Relaxed crystal structures

NaTi2(PO4)3 (R-3c), relaxed in r2SCAN:
{"group": "R-3c", "cell": {"a": 8.541, "c": 21.722}, "sites": [["Na", "6b", 0, 0, 0], ["Ti", "12c", 0, 0, 0.1441], ["P", "18e", 0.2877, 0, 0.25], ["O", "36f", 0.0187, 0.1952, 0.1923], ["O", "36f", 0.0269, 0.1914, 0.913]]}

NaTiO(PO4) (P21/c), relaxed in r2SCAN:
{"group": "P2_1/c", "cell": {"a": 6.609, "b": 8.504, "c": 7.085, "beta": 115.03}, "sites": [["Na", "4e", 0.249, 0.4201, 0.2311], ["Ti", "4e", 0.7482, 0.2566, 0.5149], ["P", "4e", 0.2496, 0.4299, 0.7493], ["O", "4e", 0.7487, 0.319, 0.7491], ["O", "4e", 0.4297, 0.3188, 0.8998], ["O", "4e", 0.0647, 0.1776, 0.0969], ["O", "4e", 0.6544, 0.468, 0.3735], ["O", "4e", 0.8417, 0.034, 0.6254]]}

Na2Ti2SbO3(PO4)3 (P-1), relaxed in r2SCAN:
{"group": "P-1", "cell": {"a": 6.616, "b": 13.095, "c": 7.111, "alpha": 95.95, "beta": 115.54, "gamma": 75.47}, "sites": [["Sb", "1a", 0, 0, 0], ["Sb", "1b", 0, 0, 0.5], ["Ti", "2i", 0.3363, 0.3348, 0.5188], ["Ti", "2i", 0.3294, 0.3232, 0.0183], ["Na", "2i", 0.7729, 0.4487, 0.2278], ["Na", "2i", 0.8816, 0.2274, 0.7308], ["P", "2i", 0.4405, 0.1178, 0.7512], ["P", "2i", 0.7716, 0.4564, 0.7514], ["P", "2i", 0.8921, 0.2139, 0.2472], ["O", "2i", 0.9698, 0.0555, 0.7485], ["O", "2i", 0.6603, 0.044, 0.9091], ["O", "2i", 0.296, 0.0441, 0.5931], ["O", "2i", 0.8362, 0.1432, 0.3743], ["O", "2i", 0.0211, 0.1431, 0.1244], ["O", "2i", 0.3065, 0.3767, 0.7459], ["O", "2i", 0.358, 0.2827, 0.2505], ["O", "2i", 0.9874, 0.3798, 0.903], ["O", "2i", 0.6223, 0.3842, 0.5969], ["O", "2i", 0.6703, 0.2829, 0.0943], ["O", "2i", 0.0373, 0.2855, 0.3968], ["O", "2i", 0.1631, 0.4762, 0.3689], ["O", "2i", 0.3553, 0.4744, 0.1256], ["O", "2i", 0.5057, 0.1876, 0.6364], ["O", "2i", 0.3035, 0.1847, 0.8658]]}

TiNbO3(PO4) (P21), relaxed in r2SCAN:
{"group": "P2_1", "cell": {"a": 9.021, "b": 3.889, "c": 6.649, "beta": 100.95}, "sites": [["Ti", "2a", 0.9605, 0, 0.159], ["Nb", "2a", 0.5707, 0.0354, 0.8438], ["P", "2a", 0.2467, 0.2599, 0.5113], ["O", "2a", 0.7552, 0.0423, 0.9979], ["O", "2a", 0.1559, 0.0479, 0.3355], ["O", "2a", 0.8627, 0.978, 0.3938], ["O", "2a", 0.97, 0.5316, 0.108], ["O", "2a", 0.3483, 0.0466, 0.6723], ["O", "2a", 0.642, 0.9845, 0.589], ["O", "2a", 0.5335, 0.5363, 0.8905]]}

TiNbO3(PO4) (P1), relaxed in r2SCAN:
{"group": "P1", "cell": {"a": 4.898, "b": 3.896, "c": 6.668, "alpha": 89.97, "beta": 100.22, "gamma": 66.7}, "sites": [["Ti", "1a", 0.91, 0.04, 0.165], ["Nb", "1a", 0.1355, 0.4537, 0.8509], ["P", "1a", 0.5115, -0.0034, 0.4953], ["O", "1a", 0.5201, 0.2757, 0.997], ["O", "1a", 0.3152, 0.8803, 0.3285], ["O", "1a", 0.7285, 0.11, 0.3965], ["O", "1a", 0.9485, 0.5518, 0.1096], ["O", "1a", 0.7061, 0.6878, 0.663], ["O", "1a", 0.2902, 0.3253, 0.5937], ["O", "1a", 0.077, 0.9848, 0.8922]]}

TiNbO3(PO4) (Pc), relaxed in r2SCAN:
{"group": "Pc", "cell": {"a": 6.62, "b": 3.922, "c": 8.953, "beta": 101.01}, "sites": [["Ti", "2a", 0.165, 0.727, 0.955], ["Nb", "2a", 0.8501, 0.7318, 0.5669], ["P", "2a", 0.4944, -0.013, 0.2569], ["O", "2a", 0.9969, 0.7631, 0.76], ["O", "2a", 0.3259, 0.7722, 0.1605], ["O", "2a", 0.3989, 0.7876, 0.8664], ["O", "2a", 0.1108, 0.2616, 0.9741], ["O", "2a", 0.6637, 0.7728, 0.3524], ["O", "2a", 0.592, 0.7945, 0.645], ["O", "2a", 0.892, 0.2526, 0.5389]]}

TiNbO3(PO4) (Pc), relaxed in HSEsol:
{"group": "Pc", "cell": {"a": 6.586, "b": 3.873, "c": 8.895, "beta": 101.04}, "sites": [["Ti", "2a", 0.165, 0.7295, 0.955], ["Nb", "2a", 0.8517, 0.7354, 0.5672], ["P", "2a", 0.4949, 0.9858, 0.2569], ["O", "2a", 0.9973, 0.7622, 0.7597], ["O", "2a", 0.3273, 0.77, 0.1587], ["O", "2a", 0.3966, 0.7882, 0.8652], ["O", "2a", 0.1105, 0.2601, 0.9739], ["O", "2a", 0.6632, 0.7709, 0.3544], ["O", "2a", 0.5951, 0.796, 0.6459], ["O", "2a", 0.8948, 0.2522, 0.5383]]}

TiNbO3(PO4) (P1), relaxed in r2SCAN:
{"group": "P1", "cell": {"a": 4.902, "b": 7.744, "c": 6.676, "alpha": 90, "beta": 100.21, "gamma": 66.75}, "sites": [["Ti", "1a", 0.91, 0.022, 0.165], ["Nb", "1a", 0.8782, 0.5353, 0.1614], ["Nb", "1a", 0.1363, 0.2183, 0.8523], ["Ti", "1a", 0.1047, 0.7282, 0.8456], ["P", "1a", 0.5102, 0.9957, 0.4977], ["P", "1a", 0.5043, 0.4977, 0.515], ["O", "1a", 0.5192, 0.1385, 0.9995], ["O", "1a", 0.4953, 0.6353, 1.0134], ["O", "1a", 0.3055, 0.4456, 0.3451], ["O", "1a", 0.3163, 0.9326, 0.3342], ["O", "1a", 0.7237, 0.0537, 0.3969], ["O", "1a", 0.7285, 0.5511, 0.4175], ["O", "1a", 0.9518, 0.2704, 0.1176], ["O", "1a", 0.9346, 0.7751, 0.1111], ["O", "1a", 0.6996, 0.3375, 0.6768], ["O", "1a", 0.7065, 0.8443, 0.6693], ["O", "1a", 0.2844, 0.1603, 0.5947], ["O", "1a", 0.2935, 0.6635, 0.6166], ["O", "1a", 0.0643, 0.4928, 0.8956], ["O", "1a", 0.0791, 0.9878, 0.9]]}

Ti2TaNb2O7(PO4)3 (P2/c), relaxed in r2SCAN:
{"group": "P2/c", "cell": {"a": 17.637, "b": 3.942, "c": 8.973, "beta": 96.38}, "sites": [["Ti", "4g", 0.2476, 0.7279, 0.6992], ["Nb", "4g", 0.1314, 0.7286, 0.0177], ["Ta", "2f", 0.5, 0.7331, 0.25], ["P", "2e", 0, 0.9809, 0.25], ["P", "4g", 0.3702, 0.0031, 0.972], ["O", "4g", 0.1849, 0.7628, 0.8568], ["O", "4g", 0.309, 0.7818, 0.5337], ["O", "4g", 0.3329, 0.7845, 0.8415], ["O", "4g", 0.2276, 0.2645, 0.6679], ["O", "4g", 0.0628, 0.7684, 0.1919], ["O", "4g", 0.0354, 0.7981, 0.8825], ["O", "4g", 0.1467, 0.2513, 0.0541], ["O", "4g", 0.4099, 0.7808, 0.0969], ["O", "4g", 0.4308, 0.7772, 0.4089], ["O", "2f", 0.5, 0.2726, 0.25]]}

Ti2TaNb2O7(PO4)3 (P1), relaxed in r2SCAN:
{"group": "P1", "cell": {"a": 4.915, "b": 7.787, "c": 17.769, "alpha": 90.01, "beta": 84.39, "gamma": 66.67}, "sites": [["Ti", "1a", 0.954, 0.766, 0.126], ["Ti", "1a", 0.6129, 0.0963, 0.2443], ["Ti", "1a", 0.5073, 0.8801, 0.4964], ["Ti", "1a", 0.1669, 0.2094, 0.6151], ["Nb", "1a", 0.9749, 0.2597, 0.13], ["Nb", "1a", 0.5853, 0.6112, 0.243], ["Nb", "1a", 0.534, 0.3693, 0.499], ["Nb", "1a", 0.1452, 0.7211, 0.6117], ["Ta", "1a", 0.0608, 0.4721, 0.8713], ["Ta", "1a", 0.0603, 0.9725, 0.87], ["P", "1a", 0.5031, 0.9966, 0.9985], ["P", "1a", 0.499, 0.5016, 0.0012], ["P", "1a", 0.0666, 0.1087, 0.3677], ["P", "1a", 0.0528, 0.6134, 0.3739], ["P", "1a", 0.6207, 0.2208, 0.74], ["P", "1a", 0.6194, 0.7176, 0.7431], ["O", "1a", 0.6334, 0.3617, 0.0609], ["O", "1a", 0.6353, 0.8633, 0.0605], ["O", "1a", 0.2398, 0.1703, 0.0358], ["O", "1a", 0.2403, 0.6737, 0.0406], ["O", "1a", 0.8896, 0.5394, 0.1455], ["O", "1a", 0.8983, 0.0352, 0.1465], ["O", "1a", 0.2946, 0.197, 0.1841], ["O", "1a", 0.2686, 0.6964, 0.1876], ["O", "1a", 0.6734, 0.3432, 0.2269], ["O", "1a", 0.6633, 0.8451, 0.2247], ["O", "1a", 0.9289, 0.5418, 0.3113], ["O", "1a", 0.9444, 0.0289, 0.307], ["O", "1a", 0.3253, 0.1545, 0.3308], ["O", "1a", 0.3185, 0.6559, 0.3374], ["O", "1a", 0.1779, 0.4716, 0.4337], ["O", "1a", 0.187, 0.976, 0.4312], ["O", "1a", 0.799, 0.2834, 0.4038], ["O", "1a", 0.7973, 0.7896, 0.4113], ["O", "1a", 0.4476, 0.6496, 0.5147], ["O", "1a", 0.4574, 0.1455, 0.5165], ["O", "1a", 0.8523, 0.3072, 0.5535], ["O", "1a", 0.8254, 0.8073, 0.5579], ["O", "1a", 0.2325, 0.4526, 0.5961], ["O", "1a", 0.2219, 0.9559, 0.5947], ["O", "1a", 0.4869, 0.6512, 0.6814], ["O", "1a", 0.4865, 0.1473, 0.6801], ["O", "1a", 0.8782, 0.2641, 0.7003], ["O", "1a", 0.8844, 0.7589, 0.7063], ["O", "1a", 0.748, 0.5693, 0.8011], ["O", "1a", 0.7573, 0.0731, 0.798], ["O", "1a", 0.3764, 0.3922, 0.7827], ["O", "1a", 0.3812, 0.8935, 0.7841], ["O", "1a", 0.3656, 0.4213, 0.9426], ["O", "1a", 0.3713, 0.9133, 0.9412], ["O", "1a", 0.742, 0.0519, 0.9571], ["O", "1a", 0.7431, 0.5521, 0.9591], ["O", "1a", 0.063, 0.2319, 0.8717], ["O", "1a", 0.0582, 0.7332, 0.8698]]}

Ti3WO6(PO4)2 (P1), relaxed in r2SCAN:
{"group": "P1", "cell": {"a": 4.858, "b": 7.711, "c": 6.571, "alpha": 90.09, "beta": 100.03, "gamma": 66.4}, "sites": [["Ti", "1a", 0.915, 0.022, 0.168], ["Ti", "1a", 0.8852, 0.546, 0.1623], ["W", "1a", 0.1237, 0.2393, 0.8589], ["Ti", "1a", 0.13, 0.737, 0.8463], ["P", "1a", 0.5084, 1.005, 0.5046], ["P", "1a", 0.5043, 0.504, 0.4993], ["O", "1a", 0.5066, 0.1445, 0.9949], ["O", "1a", 0.5074, 0.6446, 0.0019], ["O", "1a", 0.3124, 0.4447, 0.3294], ["O", "1a", 0.3124, 0.9454, 0.3341], ["O", "1a", 0.7202, 0.0643, 0.3991], ["O", "1a", 0.7313, 0.5595, 0.4057], ["O", "1a", 0.943, 0.2805, 0.104], ["O", "1a", 0.942, 0.7821, 0.1102], ["O", "1a", 0.7033, 0.3457, 0.6705], ["O", "1a", 0.7009, 0.8526, 0.6752], ["O", "1a", 0.2737, 0.1737, 0.6002], ["O", "1a", 0.2843, 0.6711, 0.5993], ["O", "1a", 0.0755, 0.4921, 0.8824], ["O", "1a", 0.0745, 1.0029, 0.8912]]}

TiTaO3(PO4) (Pc), relaxed in r2SCAN:
{"group": "Pc", "cell": {"a": 6.631, "b": 3.907, "c": 8.96, "beta": 101.1}, "sites": [["Ti", "2a", 0.165, 0.7319, 0.955], ["Ta", "2a", 0.8506, 0.7407, 0.5682], ["P", "2a", 0.4955, -0.0147, 0.2604], ["O", "2a", 0.9999, 0.7615, 0.766], ["O", "2a", 0.3282, 0.7705, 0.1642], ["O", "2a", 0.4022, 0.7892, 0.8713], ["O", "2a", 0.1091, 0.2571, 0.9796], ["O", "2a", 0.6649, 0.7704, 0.3575], ["O", "2a", 0.596, 0.7955, 0.6506], ["O", "2a", 0.8892, 0.2536, 0.5446]]}

Ti2Nb3O7(PO4)3 (P2/c), relaxed in r2SCAN:
{"group": "P2/c", "cell": {"a": 17.603, "b": 3.965, "c": 8.957, "beta": 96.39}, "sites": [["Ti", "4g", 0.2474, 0.7261, 0.6987], ["Nb", "4g", 0.1315, 0.7261, 0.0181], ["Nb", "2f", 0.5, 0.7213, 0.25], ["P", "2e", 0, 0.9822, 0.25], ["P", "4g", 0.3701, 0.0028, 0.9719], ["O", "4g", 0.185, 0.7633, 0.8567], ["O", "4g", 0.3085, 0.7828, 0.5327], ["O", "4g", 0.3332, 0.7856, 0.8406], ["O", "4g", 0.2276, 0.2657, 0.6679], ["O", "4g", 0.0629, 0.77, 0.1923], ["O", "4g", 0.0353, 0.7977, 0.8827], ["O", "4g", 0.1466, 0.2518, 0.0536], ["O", "4g", 0.4093, 0.7809, 0.0974], ["O", "4g", 0.4311, 0.7781, 0.41], ["O", "2f", 0.5, 0.2751, 0.25]]}
